Relaxed surfaces of GeSi11C12 (Pm)

Miller indices refer to the conventional cell with roughly a = 16.0 Å, b = 3.1 Å, c = 5.1 Å, beta = 90.0°. A slab's termination, or an adsorbate's site, needn't be the most stable one. Unless it was free, the lattice is the bulk crystal's, which may come from another functional.

A (100) slab (12 C, 1 Ge and 11 Si atoms), relaxed in r2SCAN+rVV10 with the first 8 atoms held:
24
Lattice="3.084 0 0 0 5.0658 0 0 0 28.1267" pbc="T T F"
Si 0 2.527 12.274
C 0 4.429 12.279
C 1.542 1.896 13.159
Si 1.542 5.059 13.161
Si 1.542 2.527 14.935
C 1.542 4.429 14.933
C 0 1.896 15.821
Si 0 5.06 15.815
C 0 4.35 7.056
Si 0 2.628 7.201
C 1.542 1.826 7.802
Si 1.542 4.998 7.773
Si 1.542 2.539 9.633
C 1.542 4.429 9.623
C 0 1.888 10.491
Si 0 5.046 10.495
Si 0 2.517 17.605
C 0 4.423 17.595
Si 1.542 0.01 18.452
C 1.542 1.896 18.481
C 1.542 4.353 20.241
Si 1.542 2.491 20.326
Ge 0 0.099 20.993
C 0 1.903 21.082

A (100) slab (12 C, 1 Ge and 11 Si atoms), relaxed in r2SCAN+rVV10 with the first 8 atoms held:
24
Lattice="3.084 0 0 0 5.0658 0 0 0 28.1731" pbc="T T F"
Si 1.542 2.527 12.274
C 1.542 4.429 12.272
C 0 1.896 13.16
Si 0 5.06 13.154
Si 0 2.528 14.938
C 0 4.43 14.924
C 1.542 1.895 15.827
Si 1.542 5.064 15.802
C 1.542 4.35 7.052
Si 1.542 2.628 7.198
C 0 1.826 7.8
Si 0 4.997 7.769
Si 0 2.54 9.631
C 0 4.429 9.618
C 1.542 1.888 10.49
Si 1.542 5.046 10.489
Si 1.542 2.531 17.611
C 1.542 4.405 17.557
Ge 0 0.026 18.494
C 0 1.978 18.514
Si 0 2.478 20.388
C 0 4.355 20.418
Si 1.542 0.101 20.986
C 1.542 1.822 21.09

A (310) slab (48 C, 4 Ge and 44 Si atoms), relaxed in r2SCAN+rVV10 with the first 48 atoms held:
96
Lattice="5.0658 0 0 -0.0043 18.5046 0 0 0 22.8575" pbc="T T F"
C 1.895 0.006 9.644
Si 5.059 0.015 9.649
C 1.896 3.083 9.64
Si 5.059 3.084 9.641
C 1.896 6.159 9.635
Si 5.06 6.154 9.632
Si -0.002 9.218 9.621
C 1.895 9.24 9.633
Ge 0.01 12.335 9.639
C 1.975 12.339 9.642
C 1.89 15.43 9.646
Si 5.059 15.455 9.66
Si 2.527 1.545 10.532
C 4.429 1.55 10.535
Si 2.527 4.621 10.528
C 4.429 4.619 10.526
Si 2.528 7.698 10.524
C 4.43 7.687 10.517
C 4.413 10.73 10.494
Si 2.543 10.777 10.521
Si 2.532 13.897 10.542
Si 2.522 16.973 10.537
C 4.424 16.987 10.545
C 4.419 13.939 10.566
C 1.896 1.541 12.31
Si 5.059 1.542 12.311
C 1.896 4.617 12.306
Si 5.06 4.612 12.303
Si -0.002 7.676 12.292
C 1.895 7.698 12.304
Ge 0.01 10.793 12.31
C 1.975 10.797 12.313
C 1.89 13.888 12.317
Si 5.059 13.913 12.331
C 1.891 16.969 12.315
Si 5.054 16.978 12.32
Si 2.527 0.003 13.203
C 4.429 0.008 13.206
Si 2.527 3.079 13.198
C 4.429 3.077 13.197
C 4.43 6.145 13.188
Si 2.528 6.157 13.195
Si 2.543 9.235 13.192
C 4.413 9.188 13.165
Si 2.532 12.355 13.212
C 4.419 12.397 13.237
Si 2.522 15.431 13.207
C 4.424 15.445 13.216
C 1.814 1.546 7.073
C 1.814 4.62 7.069
C 1.815 7.698 7.068
C 1.815 10.778 7.061
Ge 0.084 13.897 7.079
C 1.89 13.889 7.068
C 1.81 16.976 7.072
Si 0.094 1.551 7.218
Si 0.094 4.619 7.21
Si 0.094 7.69 7.203
Si 0.095 10.758 7.186
Si 0.091 16.993 7.231
C 4.343 12.289 7.736
Si 2.461 0.008 7.797
C 4.353 0.021 7.826
Si 2.461 3.083 7.794
C 4.354 3.086 7.817
Si 2.462 6.159 7.789
C 4.355 6.155 7.809
Si 2.463 9.24 7.784
C 4.356 9.226 7.8
Si 2.478 12.317 7.767
Si 2.47 15.447 7.805
C 4.349 15.476 7.851
C 1.82 0.003 15.027
C 1.819 3.076 15.02
Si 4.993 3.071 15.042
Si 4.996 6.135 15.045
C 1.822 6.154 15.017
C 1.902 9.245 15.033
C 1.82 12.349 15.033
C 1.816 15.431 15.032
Si 4.992 0.005 15.052
Ge 5.013 9.234 15.089
Si 4.996 12.373 15.072
Si 4.988 15.441 15.06
Si 2.625 1.541 15.627
Si 2.625 4.613 15.621
Si 2.634 7.677 15.647
Si 2.633 10.815 15.642
Si 2.622 13.893 15.637
Si 2.62 16.972 15.633
C 4.345 1.54 15.772
C 4.345 4.602 15.762
C 4.347 7.628 15.84
C 4.347 10.855 15.819
C 4.343 13.907 15.79
C 4.341 16.977 15.781

A (210) slab (48 C, 4 Ge and 44 Si atoms), relaxed in r2SCAN+rVV10 with the first 36 atoms held:
96
Lattice="5.0658 0 0 -0.0043 17.1716 0 0 0 25.5716" pbc="T T F"
Si -0.002 11.872 10.769
C 1.895 11.896 10.778
Si 2.532 16.638 10.951
C 4.419 16.683 10.969
Si 5.06 8.847 11.257
C 1.896 8.853 11.259
C 4.413 13.502 11.396
Si 2.543 13.552 11.416
C 1.896 5.814 11.742
Si 5.059 5.816 11.743
Si 2.528 10.512 11.898
C 4.43 10.499 11.893
C 1.895 2.776 12.225
Si 5.059 2.786 12.229
Si 2.527 7.472 12.38
C 4.429 7.47 12.379
C 1.89 16.905 12.706
Si 5.059 16.932 12.716
Si 2.527 4.434 12.863
C 4.429 4.439 12.865
Ge 0.01 13.846 13.181
C 1.975 13.851 13.183
Si 2.526 1.395 13.346
C 4.428 1.411 13.352
Si -0.002 10.765 13.647
C 1.895 10.788 13.657
Si 2.532 15.53 13.829
C 4.419 15.575 13.847
C 1.896 7.745 14.138
Si 5.06 7.739 14.135
Si 2.543 12.444 14.294
C 4.413 12.394 14.275
C 1.896 4.707 14.62
Si 5.059 4.708 14.621
Si 2.528 9.404 14.776
C 4.43 9.391 14.771
C 1.798 1.983 7.005
Si 0.072 2.084 7.215
Ge 0.093 16.107 7.523
C 1.9 16.093 7.51
C 4.331 3.607 7.641
Si 2.598 3.388 7.749
Si 2.488 0.574 7.99
C 4.369 0.615 8.025
C 1.824 13.021 7.998
Si 0.104 13.019 8.125
C 4.355 14.619 8.426
C 1.822 9.976 8.481
Si 2.491 14.651 8.452
Si 0.101 9.989 8.617
C 1.828 6.931 8.962
Si 2.47 11.611 8.951
C 4.362 11.6 8.968
Si 0.102 6.948 9.117
Si 5.034 3.916 9.32
C 1.86 3.913 9.358
Si 2.469 8.568 9.433
C 4.363 8.565 9.452
C 1.9 0.847 9.828
Si 0.007 0.874 9.843
C 4.386 5.542 9.985
Si 2.495 5.564 9.958
Ge 0.027 14.964 10.297
C 1.986 14.962 10.302
Si 2.522 2.498 10.475
C 4.425 2.526 10.475
C 1.892 1.655 15.098
Si 5.055 1.682 15.099
Si 2.547 6.36 15.23
C 4.437 6.358 15.243
C 1.852 15.798 15.59
Si 5.03 15.799 15.624
Si 2.538 3.313 15.723
C 4.435 3.325 15.742
C 1.911 12.738 16.115
C 4.395 0.274 16.221
Ge 5.02 12.734 16.172
Si 2.504 0.263 16.256
Si 2.642 14.39 16.455
C 1.829 9.681 16.576
Si 5.003 9.667 16.607
C 4.361 14.454 16.638
C 1.833 6.639 17.039
Si 2.642 11.284 16.963
Si 5.007 6.637 17.071
C 4.354 11.265 17.164
Si 2.634 8.248 17.404
C 4.354 8.26 17.549
C 1.837 3.608 17.552
Si 5.009 3.615 17.579
Si 0.065 0.802 17.828
C 1.799 0.598 17.929
Si 2.635 5.22 17.887
C 4.357 5.243 18.039
Si 2.605 2.125 18.357
C 4.331 2.206 18.569

A (110) slab (48 C, 4 Ge and 44 Si atoms), relaxed in r2SCAN+rVV10 with the first 32 atoms held:
96
Lattice="5.0658 0 0 -0.0043 16.3197 0 0 0 25.3455" pbc="T T F"
C 1.896 6.992 10.991
Si 5.059 6.994 10.991
Ge 0.01 15.152 10.991
C 1.975 15.157 10.992
Si 2.537 0.604 11.332
C 4.424 0.651 11.341
Si 2.527 8.736 11.326
C 4.429 8.734 11.326
C 1.895 4.086 12.002
Si 5.059 4.097 12.004
Si -0.002 12.201 11.993
C 1.895 12.226 11.998
Si 2.527 5.831 12.338
C 4.429 5.837 12.339
C 4.413 13.915 12.323
Si 2.543 13.968 12.333
C 1.895 1.176 13.012
Si 5.063 1.204 13.017
C 1.896 9.315 13.008
Si 5.06 9.309 13.007
Si 2.526 2.925 13.349
C 4.43 11.047 13.341
Si 2.528 11.06 13.344
C 4.428 2.941 13.352
C 1.896 6.409 14.019
Si 5.059 6.411 14.019
Ge 0.01 14.569 14.019
C 1.975 14.574 14.02
Si 2.537 0.021 14.36
C 4.424 0.069 14.369
Si 2.527 8.153 14.355
C 4.429 8.151 14.354
C 1.806 2.383 7.002
C 1.802 10.498 7.005
Si 0.08 2.519 7.193
Si 0.073 10.606 7.187
C 4.338 4.093 7.344
C 4.335 12.183 7.332
Si 2.605 3.897 7.488
Si 2.601 12.014 7.481
C 1.913 15.775 8.036
C 1.833 7.594 8.054
Ge 0.099 15.791 8.075
Si 2.495 1.17 8.22
C 4.377 1.217 8.247
Si 0.107 7.643 8.206
Si 2.481 9.284 8.221
C 4.376 9.291 8.241
Si 5.039 4.694 8.943
Si 5.04 12.802 8.921
C 1.865 4.698 8.979
C 1.861 12.837 8.964
Si 2.501 6.429 9.28
C 4.391 6.411 9.31
C 4.382 14.505 9.254
Si 2.517 14.57 9.257
Si 0.008 1.792 9.994
C 1.902 1.762 9.981
Si 0.004 9.906 9.992
C 1.903 9.902 9.978
Si 2.524 3.502 10.329
C 4.428 3.531 10.324
Si 2.524 11.64 10.321
C 4.427 11.644 10.312
C 1.894 3.49 15.029
Si 5.056 3.517 15.025
C 1.892 11.633 15.022
Si 5.058 11.63 15.023
Si 2.539 5.234 15.351
C 4.437 5.25 15.37
C 4.422 13.338 15.394
Si 2.55 13.371 15.362
C 1.862 0.592 16.049
C 1.858 8.741 16.038
Si 5.04 0.599 16.083
Si 5.032 8.716 16.069
Si 2.508 2.323 16.414
C 4.399 2.326 16.379
C 4.396 10.446 16.378
Si 2.505 10.463 16.403
C 1.844 5.851 17.103
Si 5.014 5.862 17.127
Si 2.639 7.502 17.139
C 1.927 13.994 17.131
Ge 5.036 14.008 17.204
Si 2.648 15.679 17.156
C 4.366 7.551 17.295
C 4.367 15.783 17.335
Si 0.071 3.134 17.865
Si 0.064 11.233 17.885
C 1.804 2.952 18
C 1.801 11.079 17.991
Si 2.61 4.53 18.153
Si 2.621 12.641 18.195
C 4.337 4.648 18.346
C 4.336 12.714 18.468

A (100) slab (24 C, 2 Ge and 22 Si atoms), relaxed in r2SCAN+rVV10 with the first 28 atoms held:
48
Lattice="3.084 0 0 0 5.0658 0 0 0 44.1524" pbc="T T F"
C 1.542 1.896 13.159
Si 1.542 5.059 13.161
Si 1.542 2.527 14.935
C 1.542 4.429 14.933
C 0 1.896 15.821
Si 0 5.06 15.815
Si 0 2.528 17.598
C 0 4.43 17.585
C 1.542 1.895 18.488
Si 1.542 5.064 18.463
C 1.542 4.413 20.209
Si 1.542 2.543 20.263
Ge 0 0.01 21.171
C 0 1.975 21.177
Si 0 2.532 22.976
C 0 4.419 23.024
C 1.542 1.89 23.856
Si 1.542 5.059 23.884
Si 1.542 2.522 25.637
C 1.542 4.424 25.653
C 0 1.891 26.522
Si 0 5.054 26.533
Si 0 2.522 28.299
C 0 4.424 28.305
C 1.542 1.891 29.184
Si 1.542 5.055 29.186
Si 1.542 2.523 30.96
C 1.542 4.425 30.958
C 0 4.352 7.058
Si 0 2.63 7.204
C 1.542 1.828 7.806
Si 1.542 4.999 7.775
Si 1.542 2.541 9.637
C 1.542 4.431 9.625
C 0 1.891 10.496
Si 0 5.048 10.497
Si 0 2.532 12.279
C 0 4.431 12.281
C 0 1.894 31.841
Si 0 5.06 31.838
Si 0 2.514 33.627
C 0 4.421 33.617
Si 1.542 0.008 34.474
C 1.542 1.893 34.502
Si 1.542 2.488 36.347
C 1.542 4.351 36.264
Ge 0 0.096 37.015
C 0 1.9 37.103

A (100) slab (24 C, 2 Ge and 22 Si atoms), relaxed in r2SCAN+rVV10 with the first 28 atoms held:
48
Lattice="3.084 0 0 0 5.0658 0 0 0 44.1988" pbc="T T F"
C 0 1.896 13.16
Si 0 5.06 13.154
Si 0 2.528 14.938
C 0 4.43 14.924
C 1.542 1.895 15.827
Si 1.542 5.064 15.802
C 1.542 4.413 17.548
Si 1.542 2.543 17.602
Ge 0 0.01 18.51
C 0 1.975 18.516
Si 0 2.532 20.315
C 0 4.419 20.363
C 1.542 1.89 21.195
Si 1.542 5.059 21.223
Si 1.542 2.522 22.976
C 1.542 4.424 22.992
C 0 1.891 23.861
Si 0 5.054 23.872
Si 0 2.522 25.638
C 0 4.424 25.644
C 1.542 1.891 26.524
Si 1.542 5.055 26.525
Si 1.542 2.523 28.3
C 1.542 4.425 28.297
C 0 1.892 29.186
Si 0 5.055 29.179
C 0 4.426 30.95
Si 0 2.524 30.963
C 1.542 4.354 7.054
Si 1.542 2.632 7.201
C 0 1.83 7.803
Si 0 5.001 7.771
Si 0 2.543 9.635
C 0 4.433 9.621
C 1.542 1.892 10.494
Si 1.542 5.049 10.492
Si 1.542 2.533 12.278
C 1.542 4.432 12.275
C 1.542 1.894 31.848
Si 1.542 5.065 31.824
Si 1.542 2.53 33.633
C 1.542 4.405 33.579
Ge 0 0.025 34.516
C 0 1.978 34.537
Si 0 2.478 36.411
C 0 4.354 36.442
Si 1.542 0.1 37.009
C 1.542 1.822 37.112

A (310) slab (72 C, 6 Ge and 66 Si atoms), relaxed in r2SCAN+rVV10 with the first 48 atoms held:
144
Lattice="5.0658 0 0 -0.0043 18.5046 0 0 0 28.1992" pbc="T T F"
C 1.896 1.541 12.31
Si 5.059 1.542 12.311
C 1.896 4.617 12.306
Si 5.06 4.612 12.303
Si -0.002 7.676 12.292
C 1.895 7.698 12.304
Ge 0.01 10.793 12.31
C 1.975 10.797 12.313
C 1.89 13.888 12.317
Si 5.059 13.913 12.331
C 1.891 16.969 12.315
Si 5.054 16.978 12.32
Si 2.527 0.003 13.203
C 4.429 0.008 13.206
Si 2.527 3.079 13.198
C 4.429 3.077 13.197
C 4.43 6.145 13.188
Si 2.528 6.157 13.195
Si 2.543 9.235 13.192
C 4.413 9.188 13.165
Si 2.532 12.355 13.212
C 4.419 12.397 13.237
Si 2.522 15.431 13.207
C 4.424 15.445 13.216
C 1.896 -0.001 14.981
Si 5.059 0 14.982
C 1.896 3.076 14.977
Si 5.06 3.07 14.974
Si 5.064 6.134 14.962
C 1.895 6.156 14.975
Ge 0.01 9.251 14.981
C 1.975 9.255 14.984
C 1.89 12.346 14.988
Si 5.059 12.371 15.002
C 1.891 15.427 14.986
Si 5.054 15.436 14.991
C 4.413 7.646 15.835
Si 2.527 1.537 15.869
C 4.429 1.535 15.868
Si 2.528 4.615 15.866
C 4.43 4.603 15.859
Si 2.543 7.693 15.862
Si 2.532 10.813 15.883
C 4.419 10.856 15.908
Si 2.522 13.889 15.878
C 4.424 13.903 15.886
Si 2.522 16.966 15.874
C 4.424 16.971 15.877
C 1.818 1.545 7.081
C 1.819 4.618 7.079
C 1.82 7.694 7.075
C 1.82 10.774 7.057
Ge 0.088 13.902 7.068
C 1.895 13.893 7.059
C 1.813 16.977 7.077
Si 0.098 1.55 7.233
Si 0.098 4.617 7.227
Si 0.098 7.686 7.216
Si 0.1 10.754 7.185
Si 0.094 16.995 7.241
C 4.348 12.292 7.721
Si 2.466 0.008 7.804
C 4.359 0.02 7.842
Si 2.467 3.082 7.802
C 4.36 3.084 7.835
Si 2.467 6.157 7.797
C 4.361 6.153 7.826
Si 2.469 9.238 7.786
C 4.362 9.225 7.809
Si 2.483 12.319 7.752
Si 2.474 15.447 7.805
C 4.353 15.475 7.856
C 1.897 6.158 9.648
Si 0.011 9.22 9.639
C 1.896 9.24 9.641
Ge 0.02 12.35 9.622
C 1.977 12.343 9.626
Si 0.006 0.011 9.673
C 1.896 0.005 9.655
Si 0.008 3.08 9.665
C 1.897 3.081 9.653
Si 0.008 6.152 9.657
Si 0.004 15.447 9.669
C 1.889 15.43 9.652
Si 2.514 1.543 10.528
C 4.421 1.547 10.53
Si 2.515 4.619 10.524
C 4.421 4.617 10.521
Si 2.515 7.699 10.518
C 4.422 7.688 10.51
C 4.406 10.742 10.471
Si 2.529 10.782 10.505
Si 2.519 13.897 10.529
Si 2.509 16.97 10.53
C 4.416 16.981 10.535
C 4.41 13.937 10.554
C 1.887 1.537 17.653
Si 5.046 1.533 17.655
C 1.886 4.615 17.654
Si 5.048 4.594 17.652
C 1.968 7.707 17.667
Ge 5.061 7.698 17.675
C 1.884 10.804 17.665
Si 5.047 10.828 17.679
C 1.883 13.886 17.661
Si 5.042 13.895 17.666
C 1.883 16.963 17.656
Si 5.042 16.965 17.657
Si 2.54 3.074 18.517
C 4.429 3.067 18.539
Si 2.552 6.144 18.528
C 4.414 6.094 18.547
Si 2.547 9.27 18.533
Si 2.537 12.348 18.524
C 4.426 12.362 18.547
Si 2.536 15.426 18.519
C 4.425 15.431 18.536
Si 2.535 18.502 18.514
C 4.424 18.5 18.528
C 4.424 9.311 18.576
C 1.827 3.071 20.35
C 1.82 18.497 20.344
Si 5.001 3.052 20.397
C 1.909 6.159 20.379
C 1.828 9.265 20.363
Si 5.004 9.29 20.414
C 1.823 12.348 20.357
Si 4.995 12.359 20.395
C 1.821 15.424 20.35
Si 4.993 15.427 20.385
Si 4.993 18.492 20.377
Ge 5.02 6.147 20.46
Si 2.628 1.528 20.951
Si 2.64 4.589 20.993
Si 2.639 7.733 20.98
Si 2.628 10.811 20.966
Si 2.625 13.889 20.959
Si 2.624 16.962 20.952
C 4.348 1.515 21.103
C 4.348 10.826 21.126
C 4.346 13.894 21.113
C 4.345 16.961 21.105
C 4.351 4.539 21.205
C 4.352 7.776 21.171
